Relaxed structures from a DFT study of the intrinsic stacking fault on (111) in a random zinc-blende Ga0.833In0.167As alloy

They can include metastable forms and reference structures, such as a clean host or a free molecule. Learned potentials proposed many of the starting structures, and made any amorphous part.

The alloy (As72Ga60In12), relaxed in r2SCAN:
144
Lattice="12.1803 -7.0323 0 0 14.0646 0 -2.03 1.172 19.9191" pbc="T T T"
Ga 8.184 -4.693 0.376
Ga 10.13 -1.182 0.416
Ga 6.084 -1.13 0.35
Ga -0.009 2.304 0.427
Ga 4.089 2.292 0.417
Ga 8.106 2.374 0.403
Ga 12.096 2.386 0.448
In 2.005 5.807 0.441
Ga 10.148 5.881 0.417
Ga 2.006 -1.126 0.454
Ga 6.167 5.819 0.462
In 4.084 9.418 0.479
As 5.955 -1.11 2.8
As 8.217 9.308 2.848
As 10.254 -1.243 2.887
As 0.029 2.321 2.916
As 4.077 2.352 2.903
As 8.125 2.501 2.872
As 6.101 5.873 2.946
As 10.175 5.889 2.9
As -0.034 9.379 2.924
As 2.011 12.897 2.936
As 2.038 5.815 3.056
As 3.929 9.295 3.072
Ga 10.18 -3.563 3.72
Ga 0.007 0.003 3.745
Ga 4.008 0.03 3.749
In 8.114 0.029 3.708
Ga 2.047 3.465 3.746
Ga 10.164 3.576 3.716
Ga 0.028 7.041 3.739
Ga 6.083 3.544 3.758
Ga 4.056 6.974 3.81
Ga 8.146 7.011 3.754
In 6.097 10.543 3.774
Ga 1.965 10.561 3.79
As 10.031 -3.566 6.184
As 0.013 0.023 6.213
As 4.048 -0.026 6.227
As 2.14 3.411 6.191
As 6.118 3.5 6.235
As 10.161 3.661 6.17
As 8.104 7.044 6.234
As 0.093 7.107 6.176
As 8.006 -0.048 6.308
As 4.079 6.995 6.264
As 2.015 10.574 6.261
As 6.056 10.546 6.377
Ga 4.085 4.644 7.04
Ga 8.129 4.709 7.026
Ga 10.151 8.186 7.019
Ga 8.074 -2.358 7.101
Ga 2.047 1.131 7.067
Ga 6.029 1.167 7.079
In 10.137 1.225 7.119
In 0.013 4.659 7.061
Ga 2.083 8.227 7.056
Ga 6.074 8.192 7.054
Ga 4.03 11.73 7.097
Ga 0.008 11.771 7.065
As 10.263 -5.902 9.475
As 8.118 -2.21 9.539
As 2.031 1.155 9.545
As 6.056 1.186 9.543
As 3.948 4.591 9.491
As 8.248 4.616 9.489
As 2.031 8.19 9.532
As 5.99 8.242 9.487
As 0.037 11.721 9.537
As 4.039 -2.322 9.568
As 10.182 1.187 9.731
As -0.025 4.696 9.68
Ga 10.207 5.861 10.335
In 8.142 -4.673 10.391
Ga 2.028 -1.156 10.382
Ga 10.13 -1.159 10.434
Ga 6.06 -1.142 10.379
Ga 0.031 2.339 10.386
Ga 4.031 2.31 10.384
Ga 8.094 2.313 10.374
In 6.09 5.798 10.368
Ga 2.032 5.852 10.376
Ga 0.056 9.403 10.375
Ga 4.023 9.398 10.365
As 7.979 2.272 12.824
As 2.173 5.803 12.832
As 10.156 6.015 12.799
As 4.101 9.361 12.843
As 0.143 9.455 12.812
As 6.037 -1.196 12.86
As 10.011 -1.242 12.87
As 2.032 -1.125 12.851
As 4.049 2.331 12.861
As 0.003 2.387 12.852
As 6.151 5.826 12.975
As 8.103 9.368 13.002
In 10.114 3.541 13.635
Ga 10.138 -3.543 13.727
Ga 4.053 0.012 13.69
Ga 8.033 -0.035 13.697
Ga 0.013 0.069 13.655
Ga 2.051 3.5 13.678
Ga 6.048 3.487 13.737
In 0.004 6.995 13.684
Ga 4.137 7.019 13.679
Ga 2.127 10.608 13.651
Ga 6.08 10.551 13.715
Ga 8.137 7.043 13.752
As -0.008 0.16 16.11
As 4.204 6.952 16.125
As 2.153 10.632 16.097
As 6.108 -3.528 16.183
As 10.136 -3.516 16.187
As 4.059 0.032 16.167
As 8.056 -0.028 16.173
As 10.028 3.447 16.235
As 2.041 3.549 16.154
As 6.081 3.481 16.203
As 8.166 7.011 16.212
As -0.128 6.966 16.291
Ga 10.145 -5.828 17.022
Ga 8.121 -2.351 16.999
Ga 4.131 -2.297 16.993
Ga 10.042 1.137 17.04
Ga 2.034 1.219 16.978
Ga 6.075 1.166 17.034
Ga -0.016 4.623 17.024
Ga 4.079 4.661 17.003
Ga 8.074 4.682 17.044
In 2.08 8.179 16.983
Ga 6.141 8.189 17.003
In -0.021 11.773 16.996
As 4.19 -2.271 19.464
As 8.163 -2.34 19.485
As 2.013 1.151 19.464
As 6.091 1.199 19.522
As 10.036 1.243 19.499
As 0.006 4.516 19.485
As 4.053 4.676 19.493
As 8.073 4.726 19.517
As 6.11 8.203 19.49
As 10.135 8.199 19.507
As 2.16 8.138 19.571
As -0.118 11.793 19.6

The alloy (As72Ga60In12), relaxed in r2SCAN:
144
Lattice="12.1803 -7.0323 0 0 14.0646 0 0 -2.3441 19.9219" pbc="T T T"
Ga 8.115 -4.645 0.345
Ga 12.169 -4.692 0.403
Ga 6.105 -1.215 0.407
Ga 10.133 -1.146 0.412
In 4.06 2.296 0.416
Ga 8.158 2.314 0.426
Ga 1.95 5.897 0.448
In 6.107 5.868 0.429
Ga 10.21 5.86 0.387
Ga 2.027 -1.183 0.458
Ga 12.158 2.353 0.451
Ga 4.052 9.42 0.5
As 7.987 -4.628 2.796
As 2.064 -1.179 2.939
As 6.098 -1.165 2.896
As 10.149 -1.016 2.878
As 0.107 2.279 2.879
As 8.111 2.364 2.921
As 10.252 5.795 2.856
As 1.995 5.862 2.924
As 0.012 9.399 2.926
As 4.079 2.303 3.034
As 5.96 5.762 3.034
As 4.051 9.373 2.968
In 10.144 -3.49 3.707
Ga 0.031 -0.036 3.728
Ga 8.103 0.034 3.745
Ga 2.065 3.523 3.728
Ga 0.01 7.085 3.727
Ga 2.035 10.554 3.747
Ga 6.046 -3.484 3.756
Ga 4.084 -0.04 3.753
Ga 6.084 3.459 3.815
Ga 10.16 3.494 3.751
Ga 4.004 7.029 3.788
In 8.118 7.019 3.761
As 12.06 -7.079 6.19
As 6.082 -3.539 6.233
As 4.174 -0.099 6.196
As 8.146 -0.012 6.226
As 10.128 3.527 6.232
As 2.129 3.584 6.168
As 0.01 7.172 6.178
As 2.041 10.574 6.214
As 10.034 -3.566 6.306
As 6.11 3.479 6.267
As 4.05 7.05 6.259
As 8.082 7.027 6.366
Ga 6.119 1.13 7.046
Ga 10.156 1.193 7.028
Ga 12.176 4.67 7.019
Ga 10.098 -5.876 7.097
Ga 4.077 -2.381 7.065
Ga 8.061 -2.343 7.08
In 12.171 -2.301 7.111
In 2.045 1.142 7.068
Ga 4.113 4.707 7.059
Ga 8.104 4.678 7.056
Ga 6.061 8.213 7.095
Ga 2.041 8.254 7.056
As 10.143 -5.726 9.534
As 4.058 -2.354 9.543
As 8.085 -2.323 9.545
As 5.98 1.079 9.496
As 10.27 1.106 9.492
As 4.06 4.674 9.535
As 8.02 4.731 9.489
As 2.066 8.21 9.527
As 0.106 11.682 9.478
As 6.069 8.23 9.566
As 2.006 1.182 9.687
As 0.032 4.7 9.721
Ga 0.055 9.376 10.332
Ga 8.091 -4.653 10.375
Ga 12.155 -4.677 10.43
Ga 2.058 -1.177 10.391
Ga 6.057 -1.202 10.389
Ga 10.13 -1.202 10.368
Ga 4.065 2.336 10.383
In 8.116 2.291 10.382
Ga 2.082 5.892 10.36
Ga 6.053 5.884 10.365
In 10.169 5.879 10.402
Ga 4.057 9.396 10.373
As 10.025 -1.25 12.817
As 4.212 2.278 12.841
As 6.137 5.844 12.842
As 2.173 5.942 12.793
As 4.064 9.421 12.84
As 0.007 9.521 12.797
As 12.041 -4.766 12.865
As 8.076 -4.712 12.855
As 6.077 -1.188 12.867
As 2.03 -1.138 12.86
As 8.173 2.313 12.991
As 10.133 5.849 13.014
In 2.036 3.482 13.648
Ga 4.158 7.09 13.626
Ga 12.168 -7.061 13.739
Ga 10.072 -3.552 13.701
Ga 6.088 -3.512 13.68
Ga 4.074 -0.024 13.698
Ga 8.092 -0.038 13.715
In 12.153 0.02 13.651
Ga 6.158 3.513 13.708
Ga 8.109 7.042 13.721
Ga 2.044 10.604 13.654
Ga 10.172 3.519 13.755
As 4.176 7.113 16.066
As 2.025 10.688 16.109
As 12.165 -7.026 16.203
As 6.095 -3.498 16.155
As 10.099 -3.539 16.181
As 8.134 -0.05 16.171
As 4.056 0.024 16.18
As 1.903 3.468 16.246
As 6.217 3.457 16.163
As 10.207 3.486 16.213
As 8.13 7.038 16.191
As 12.076 -0.072 16.256
Ga 6.134 1.126 16.945
Ga 10.145 -5.858 17.02
Ga 8.103 -2.359 17.019
Ga 4.072 -2.33 16.972
Ga 1.999 1.156 17.027
Ga 10.112 1.151 17.046
In 4.072 4.691 17.014
Ga 8.193 4.688 16.991
In 2.033 8.245 17.034
Ga 6.126 8.241 16.997
Ga 0.01 11.75 17.017
Ga 12.093 -2.385 17.058
As 4.058 -2.504 19.447
As 6.206 1.099 19.4
As 10.153 -5.83 19.514
As 8.109 -2.361 19.502
As 12.13 -2.315 19.53
As 1.937 1.241 19.49
As 10.154 1.171 19.521
As 8.249 4.757 19.465
As 6.069 8.187 19.478
As 0.045 11.726 19.497
As 3.938 4.773 19.614
As 2.014 8.206 19.652

The alloy (As72Ga60In12), relaxed in r2SCAN:
144
Lattice="12.1803 -7.0323 0 0 14.0646 0 2.03 1.172 19.9214" pbc="T T T"
Ga 6.058 -1.147 0.413
Ga 10.133 -1.141 0.369
Ga 0.057 2.335 0.387
Ga 4.06 2.303 0.425
Ga 8.128 2.297 0.415
Ga 12.158 2.372 0.436
Ga 2.007 5.85 0.44
In 6.104 5.813 0.439
Ga 10.199 5.839 0.426
In 8.116 9.399 0.393
Ga 2.031 12.932 0.448
Ga 4.017 9.448 0.491
As 10.012 -1.115 2.814
As 12.274 -4.752 2.856
As 6.065 -1.183 2.907
As 4.096 2.321 2.914
As 8.13 2.347 2.901
As 12.18 2.5 2.898
As 2.134 5.79 2.907
As 10.148 5.886 2.92
As 2.051 12.938 2.923
As 7.976 9.285 3.005
As 4.047 9.396 2.954
As 6.118 5.812 3.053
Ga 4.076 0.004 3.745
Ga 8.056 0.022 3.739
In 12.17 0.025 3.722
Ga 2.064 3.466 3.727
Ga 6.11 3.464 3.75
Ga 4.103 7.041 3.731
Ga 2.046 10.618 3.721
In 10.135 -3.537 3.759
Ga 10.132 3.554 3.751
Ga 8.119 6.985 3.81
Ga 12.193 7.017 3.754
Ga 6.045 10.563 3.798
As 4.079 0.024 6.213
As 8.104 -0.026 6.222
As 6.2 3.414 6.194
As 1.913 3.462 6.189
As 10.174 3.506 6.23
As 12.159 7.043 6.234
As 4.16 7.105 6.171
As 2.041 10.695 6.175
As 12.064 -0.049 6.318
As 8.143 7.004 6.263
As 6.089 10.576 6.265
As 10.11 -3.523 6.365
Ga 2.029 1.148 7.019
Ga 8.144 4.65 7.038
Ga 12.186 4.71 7.03
Ga 12.13 -2.364 7.096
Ga 8.096 -2.332 7.104
Ga 6.109 1.134 7.068
Ga 10.084 1.171 7.075
In 4.073 4.659 7.065
Ga 6.145 8.228 7.057
Ga 10.136 8.195 7.061
In 2.021 8.254 7.111
Ga 4.073 11.77 7.056
As 12.171 -2.215 9.535
As 2.134 1.126 9.478
As 6.088 1.157 9.543
As 10.111 1.189 9.542
As 8.004 4.594 9.489
As 12.299 4.619 9.493
As 6.088 8.19 9.533
As 10.05 8.244 9.493
As 4.097 11.719 9.527
As 8.1 -2.322 9.573
As 4.031 4.693 9.683
As 2.058 8.215 9.722
Ga 2.089 12.887 10.333
In 12.2 -4.672 10.406
Ga 6.086 -1.156 10.374
Ga 10.121 -1.138 10.381
Ga 4.086 2.334 10.384
Ga 8.087 2.313 10.383
Ga 12.155 2.314 10.369
In 10.141 5.801 10.378
Ga 2.003 5.869 10.431
Ga 6.09 5.852 10.376
Ga 4.109 9.402 10.364
Ga 8.083 9.397 10.369
As 6.095 -1.126 12.84
As 12.051 2.275 12.82
As 6.237 5.798 12.832
As 8.169 9.359 12.847
As 4.201 9.454 12.798
As 2.048 13.036 12.797
As 10.107 -1.19 12.863
As 8.112 2.334 12.859
As 4.065 2.378 12.851
As 1.893 5.787 12.867
As 12.167 -4.693 13.019
As 10.204 5.834 12.986
Ga 6.186 10.604 13.623
Ga 10.139 -3.504 13.73
Ga 8.112 0.012 13.677
Ga 12.105 -0.027 13.702
Ga 4.081 0.062 13.662
Ga 2.029 3.489 13.737
Ga 6.107 3.495 13.677
Ga 10.117 3.488 13.724
In 4.067 6.996 13.667
Ga 8.183 7.021 13.706
Ga 12.211 7.034 13.738
In 2.003 10.568 13.659
As 4.061 0.148 16.121
As 6.2 10.622 16.059
As 10.157 -3.513 16.203
As 8.109 0.03 16.152
As 12.131 -0.016 16.178
As 2.032 3.517 16.2
As 6.089 3.541 16.153
As 10.152 3.474 16.185
As 8.238 6.953 16.161
As 12.245 6.993 16.189
As 3.937 6.971 16.27
As 1.922 10.471 16.266
Ga 10.225 8.176 16.949
Ga 8.139 -2.294 16.983
Ga 12.193 -2.342 16.99
Ga 2.033 1.196 17.017
Ga 6.099 1.217 16.994
Ga 10.125 1.157 17.005
Ga 8.14 4.627 16.981
Ga 4.055 4.652 17.042
Ga 12.138 4.671 17.049
In 6.109 8.205 17.023
In 4.062 11.765 17.025
Ga 1.949 8.159 17.08
As 10.272 8.132 19.403
As 7.993 -2.271 19.454
As 12.309 -2.277 19.463
As 10.128 1.148 19.481
As 2.051 1.17 19.5
As 6.067 1.171 19.49
As 8.117 4.533 19.455
As 4.104 4.686 19.517
As 12.162 4.676 19.526
As 2.018 8.227 19.559
As 5.994 8.3 19.624
As 4.03 11.764 19.639

The alloy (As72Ga60In12), relaxed in r2SCAN:
144
Lattice="12.1803 -7.0323 0 0 14.0646 0 0 -2.3441 19.922" pbc="T T T"
Ga 10.203 -5.887 0.329
Ga 4.062 -2.287 0.427
Ga 8.1 -2.299 0.372
Ga 12.152 -2.348 0.397
Ga 2.014 1.134 0.422
Ga 6.109 1.153 0.39
Ga 10.14 1.162 0.422
Ga 8.176 4.622 0.384
In 4.053 4.65 0.417
Ga 12.171 4.686 0.438
In 6.118 8.268 0.413
Ga 1.959 8.235 0.465
As 10.261 -5.925 2.782
As 7.991 -2.275 2.847
As 4.035 -2.32 2.901
As 10.145 1.148 2.904
As 2.048 1.171 2.912
As 6.076 1.169 2.881
As 8.116 4.539 2.859
As 12.168 4.664 2.918
As 0.134 4.769 2.866
As 2.027 8.231 2.933
As 4.114 4.709 3.028
As 5.988 8.294 3.017
In 10.153 -3.483 3.697
Ga 0.027 -0.032 3.715
Ga 4.073 -0.006 3.707
Ga 8.097 0.021 3.732
Ga 2.086 3.525 3.72
Ga 10.152 3.475 3.747
Ga 0.018 7.078 3.719
Ga 2.03 10.564 3.73
Ga 6.034 -3.452 3.786
Ga 6.098 3.467 3.761
In 8.126 6.998 3.759
Ga 4.024 7.056 3.806
As 12.054 -7.081 6.19
As 4.169 -0.075 6.17
As 8.147 -0.012 6.228
As 6.112 3.486 6.236
As 10.129 3.516 6.24
As 2.13 3.578 6.172
As 0.013 7.17 6.182
As 2.047 10.58 6.212
As 10.027 -3.568 6.306
As 6.072 -3.519 6.264
As 4.056 7.055 6.282
As 8.078 7.014 6.372
Ga 6.117 1.14 7.031
Ga 10.158 1.186 7.038
Ga 12.176 4.666 7.02
Ga 10.093 -5.88 7.097
Ga 4.069 -2.355 7.069
Ga 8.062 -2.337 7.093
In 12.168 -2.307 7.112
In 2.038 1.139 7.077
Ga 4.115 4.703 7.058
Ga 8.103 4.667 7.06
Ga 6.066 8.22 7.106
Ga 2.041 8.258 7.063
As 10.138 -5.73 9.536
As 4.053 -2.345 9.546
As 5.977 1.082 9.484
As 10.273 1.1 9.501
As 4.062 4.671 9.534
As 8.015 4.722 9.491
As 2.066 8.208 9.533
As 0.106 11.678 9.481
As 8.088 -2.325 9.556
As 6.073 8.229 9.575
As 2.003 1.177 9.694
As 0.031 4.697 9.724
Ga 0.057 9.376 10.341
Ga 8.091 -4.655 10.39
Ga 12.151 -4.68 10.431
Ga 2.053 -1.178 10.401
Ga 6.058 -1.196 10.382
Ga 10.132 -1.204 10.38
Ga 4.063 2.335 10.382
In 8.114 2.283 10.381
Ga 2.084 5.887 10.363
Ga 6.053 5.882 10.369
In 10.164 5.874 10.399
Ga 4.058 9.401 10.37
As 10.025 -1.246 12.829
As 4.207 2.284 12.838
As 6.135 5.845 12.846
As 2.174 5.938 12.798
As 4.066 9.431 12.836
As 0.014 9.526 12.807
As 12.034 -4.766 12.866
As 8.072 -4.709 12.872
As 6.08 -1.173 12.859
As 2.029 -1.132 12.869
As 8.175 2.316 12.988
As 10.127 5.849 13.012
Ga 4.158 7.098 13.623
Ga 12.159 -7.063 13.741
Ga 10.071 -3.551 13.709
Ga 6.083 -3.493 13.677
Ga 4.077 -0.017 13.693
Ga 8.091 -0.03 13.724
In 12.157 0.021 13.655
In 2.028 3.476 13.66
Ga 6.158 3.509 13.703
Ga 8.106 7.037 13.733
Ga 2.052 10.611 13.666
Ga 10.173 3.519 13.754
As 4.18 7.119 16.06
As 2.041 10.689 16.124
As 12.15 -7.043 16.202
As 6.089 -3.471 16.151
As 10.098 -3.547 16.188
As 4.062 0.028 16.175
As 8.132 -0.043 16.183
As 6.212 3.443 16.157
As 10.205 3.477 16.212
As 8.126 7.021 16.208
As 12.081 -0.085 16.26
As 1.892 3.434 16.261
Ga 10.136 -5.866 17.023
Ga 8.11 -2.353 17.012
Ga 4.075 -2.299 17
Ga 1.993 1.109 17.024
Ga 6.129 1.126 16.972
Ga 10.122 1.147 17.044
In 4.064 4.683 16.965
Ga 8.182 4.659 16.995
In 2.032 8.24 17.025
Ga 6.134 8.271 16.966
Ga 0.011 11.732 17.01
Ga 12.093 -2.396 17.065
As 6.077 -5.699 19.418
As 6.196 1.108 19.429
As 10.119 -5.862 19.503
As 12.146 -2.351 19.527
As 4.055 -2.313 19.485
As 8.135 -2.33 19.482
As 1.912 1.079 19.475
As 10.19 1.137 19.508
As 8.22 4.607 19.459
As 3.94 4.772 19.544
As 0.032 11.681 19.476
As 2.035 8.232 19.633

The alloy (As72Ga60In12), relaxed in r2SCAN:
144
Lattice="12.1803 -7.0323 0 0 14.0646 0 2.03 1.172 19.9208" pbc="T T T"
Ga 12.145 -2.381 0.351
Ga 4.07 -2.279 0.431
Ga 8.104 -2.3 0.372
Ga 2.009 1.13 0.414
Ga 6.101 1.153 0.381
Ga 10.111 1.178 0.394
In 4.039 4.637 0.449
Ga 8.173 4.652 0.402
Ga 12.167 4.694 0.436
Ga 10.18 8.161 0.376
In 6.145 8.263 0.425
Ga 1.975 8.247 0.46
As 12.293 -2.417 2.797
As 8.012 -2.266 2.848
As 2.031 1.133 2.902
As 6.049 1.189 2.868
As 10.011 1.24 2.86
As 8.1 4.686 2.89
As 12.169 4.668 2.915
As 10.151 8.053 2.853
As 2.148 8.286 2.916
As 4.085 11.756 2.908
As 6.152 8.24 3.035
As 4.078 4.682 3.069
In 10.129 -3.541 3.721
Ga 4.067 0.01 3.732
Ga 8.047 0.034 3.729
In 12.166 0.023 3.717
Ga 2.043 3.459 3.75
Ga 6.118 3.489 3.736
Ga 10.121 3.54 3.742
Ga 12.189 6.994 3.746
Ga 2.061 10.611 3.708
Ga 8.133 6.988 3.763
Ga 4.121 7.064 3.756
Ga 6.081 10.589 3.784
As 4.078 0.035 6.213
As 8.101 -0.022 6.224
As 6.216 3.426 6.192
As 1.893 3.458 6.216
As 10.182 3.502 6.234
As 8.143 7 6.237
As 12.16 7.036 6.239
As 4.169 7.109 6.2
As 2.053 10.7 6.174
As 10.094 -3.528 6.343
As 12.061 -0.054 6.321
As 6.099 10.584 6.265
Ga 2.025 1.144 7.034
Ga 8.156 4.655 7.042
Ga 12.194 4.705 7.035
Ga 10.132 8.191 7.048
Ga 12.108 -2.369 7.099
Ga 8.098 -2.326 7.109
Ga 6.11 1.145 7.069
Ga 10.083 1.17 7.08
In 4.073 4.652 7.067
Ga 6.158 8.234 7.062
In 2.018 8.257 7.115
Ga 4.082 11.779 7.058
As 12.164 -2.215 9.537
As 2.139 1.124 9.49
As 6.089 1.164 9.545
As 10.114 1.19 9.548
As 8.011 4.602 9.491
As 12.306 4.616 9.499
As 6.097 8.194 9.536
As 10.047 8.245 9.482
As 4.102 11.722 9.53
As 8.105 -2.317 9.577
As 4.035 4.693 9.687
As 2.06 8.217 9.727
Ga 2.092 12.885 10.343
In 12.197 -4.675 10.398
Ga 6.089 -1.151 10.375
Ga 10.121 -1.136 10.392
Ga 4.088 2.337 10.398
Ga 8.089 2.32 10.382
Ga 12.157 2.311 10.378
In 10.149 5.806 10.377
Ga 2.002 5.868 10.425
Ga 6.092 5.854 10.38
Ga 4.115 9.403 10.366
Ga 8.086 9.4 10.37
As 6.092 -1.124 12.841
As 12.049 2.266 12.83
As 6.232 5.799 12.837
As 8.162 9.358 12.846
As 4.201 9.452 12.802
As 2.043 13.032 12.808
As 10.1 -1.194 12.872
As 8.109 2.337 12.857
As 4.06 2.381 12.866
As 1.884 5.78 12.863
As 12.155 -4.702 13.008
As 10.203 5.831 12.984
Ga 6.185 10.609 13.63
Ga 10.134 -3.513 13.726
Ga 8.11 0.018 13.676
Ga 12.102 -0.039 13.713
Ga 4.078 0.062 13.667
Ga 2.008 3.483 13.735
Ga 6.109 3.498 13.689
Ga 10.118 3.486 13.724
In 4.055 6.991 13.667
Ga 8.186 7.022 13.7
Ga 12.204 7.032 13.746
In 2.002 10.562 13.662
As 8.116 0.043 16.147
As 4.066 0.15 16.125
As 6.21 10.634 16.068
As 10.152 -3.524 16.197
As 12.132 -0.031 16.194
As 2.002 3.511 16.196
As 6.102 3.548 16.169
As 10.161 3.478 16.184
As 8.245 6.962 16.154
As 12.239 6.999 16.201
As 3.926 6.96 16.271
As 1.929 10.468 16.269
Ga 12.161 -2.358 17.019
Ga 8.163 -2.278 16.97
Ga 2.034 1.194 17.015
Ga 6.104 1.22 16.993
Ga 10.136 1.162 17.001
Ga 4.033 4.626 17.008
Ga 8.162 4.649 16.983
Ga 12.148 4.674 17.042
In 6.103 8.199 16.984
Ga 10.217 8.179 16.975
In 4.063 11.766 17.025
Ga 1.943 8.157 17.083
As 8.108 -2.188 19.424
As 8.226 4.634 19.447
As 10.252 8.125 19.433
As 12.135 -2.369 19.498
As 2.047 1.141 19.486
As 6.081 1.204 19.476
As 10.152 1.18 19.465
As 3.949 4.586 19.451
As 12.209 4.672 19.505
As 1.992 8.197 19.55
As 5.986 8.28 19.566
As 4.067 11.76 19.632

The alloy (As72Ga60In12), relaxed in r2SCAN:
144
Lattice="12.1803 -7.0323 0 0 14.0646 0 -2.03 1.172 19.9207" pbc="T T T"
Ga 8.149 -2.323 0.331
Ga 12.134 -2.37 0.425
Ga 4.042 -2.268 0.412
Ga 2.006 1.139 0.4
Ga 6.08 1.172 0.366
Ga 10.163 1.183 0.404
In 4.045 4.646 0.428
Ga 8.174 4.655 0.407
In 6.137 8.238 0.422
Ga 10.183 8.183 0.398
Ga -0.004 11.733 0.428
Ga 1.965 8.236 0.462
As 8.229 -2.411 2.781
As 5.958 1.243 2.842
As 3.963 -2.259 2.878
As 1.992 1.18 2.881
As 10.274 1.257 2.871
As 0.016 4.683 2.916
As 8.117 4.664 2.897
As 2.066 8.225 2.928
As 10.15 8.171 2.893
As -0.002 11.756 2.904
As 4.046 4.671 3.042
As 6.1 8.055 3.023
Ga 10.177 -3.557 3.706
Ga 0.001 0.01 3.73
Ga 3.997 0.042 3.743
In 8.116 0.029 3.696
Ga 2.021 3.484 3.738
Ga 10.174 3.568 3.709
Ga 0.055 7.048 3.701
Ga 2.003 10.572 3.742
Ga 6.09 3.524 3.774
Ga 4.034 7 3.795
Ga 8.156 6.977 3.783
In 6.081 10.551 3.768
As 10.019 -3.572 6.184
As 0.015 0.027 6.211
As 4.041 -0.014 6.234
As 2.122 3.423 6.194
As 10.17 3.655 6.174
As 0.109 7.095 6.155
As 2.036 10.572 6.235
As 8.001 -0.051 6.305
As 6.13 3.497 6.258
As 4.06 7.012 6.261
As 8.113 7.023 6.268
As 6.039 10.548 6.378
Ga 4.08 4.651 7.029
Ga 6.071 8.19 7.048
Ga 10.153 8.182 7.034
Ga 0.022 11.767 7.046
Ga 8.063 -2.361 7.096
Ga 4.027 -2.325 7.106
Ga 2.041 1.143 7.071
Ga 6.028 1.166 7.093
In 10.147 1.21 7.101
In -0.004 4.658 7.076
Ga 8.142 4.695 7.061
Ga 2.075 8.235 7.065
As 10.261 -5.902 9.49
As 8.109 -2.213 9.535
As 2.028 1.163 9.546
As 3.946 4.596 9.483
As 8.249 4.612 9.516
As 2.024 8.195 9.537
As 5.985 8.242 9.482
As 0.043 11.721 9.522
As 4.036 -2.318 9.575
As 6.055 1.185 9.557
As 10.183 1.181 9.716
As -0.03 4.697 9.692
Ga 10.217 5.855 10.34
In 8.134 -4.674 10.397
Ga 2.026 -1.15 10.38
Ga 10.12 -1.162 10.432
Ga 6.06 -1.143 10.389
Ga 0.031 2.339 10.398
Ga 4.028 2.318 10.386
Ga 8.102 2.304 10.381
In 6.084 5.802 10.376
Ga 2.033 5.854 10.375
Ga 0.049 9.407 10.369
Ga 4.022 9.399 10.364
As 2.036 -1.12 12.845
As 7.995 2.263 12.83
As 2.181 5.8 12.832
As 10.17 6.001 12.806
As 4.107 9.359 12.841
As 0.143 9.455 12.805
As 10.006 -1.251 12.866
As 6.044 -1.197 12.872
As 4.052 2.337 12.864
As 0.008 2.381 12.864
As 6.147 5.828 12.984
As 8.099 9.364 13.008
Ga 2.131 10.611 13.627
Ga 10.136 -3.55 13.727
Ga 4.057 0.017 13.685
Ga 8.04 -0.038 13.717
Ga 0.019 0.063 13.669
Ga 2.05 3.503 13.693
Ga 6.063 3.483 13.725
In 10.123 3.531 13.664
In 0.001 6.99 13.655
Ga 4.132 7.025 13.699
Ga 8.148 7.032 13.742
Ga 6.075 10.551 13.731
As -0.002 0.148 16.127
As 2.15 10.64 16.065
As 10.128 -3.525 16.184
As 4.059 0.044 16.161
As 8.064 -0.029 16.197
As 6.099 3.478 16.186
As 2.033 3.557 16.175
As 4.185 6.97 16.153
As 8.177 6.998 16.198
As 6.091 10.543 16.205
As 10.04 3.43 16.27
As -0.136 6.958 16.256
Ga 10.148 -5.837 17.016
Ga 8.117 -2.361 17
Ga 4.1 -2.278 16.991
Ga 2.039 1.223 16.981
Ga 6.077 1.17 17.03
Ga -0.04 4.636 17.022
Ga 4.101 4.656 16.972
Ga 8.084 4.676 17.047
In 2.036 8.203 16.969
Ga 6.162 8.182 16.981
In -0.004 11.758 17.014
Ga 10.065 1.113 17.073
As 4.172 4.646 19.432
As 6.206 8.13 19.442
As 8.109 -2.372 19.471
As 4.047 -2.191 19.452
As 10.124 1.147 19.537
As 2.013 1.211 19.456
As 6.104 1.192 19.504
As -0.126 4.604 19.474
As 8.153 4.676 19.51
As 10.16 8.181 19.488
As 1.915 8.285 19.547
As 0 11.746 19.62
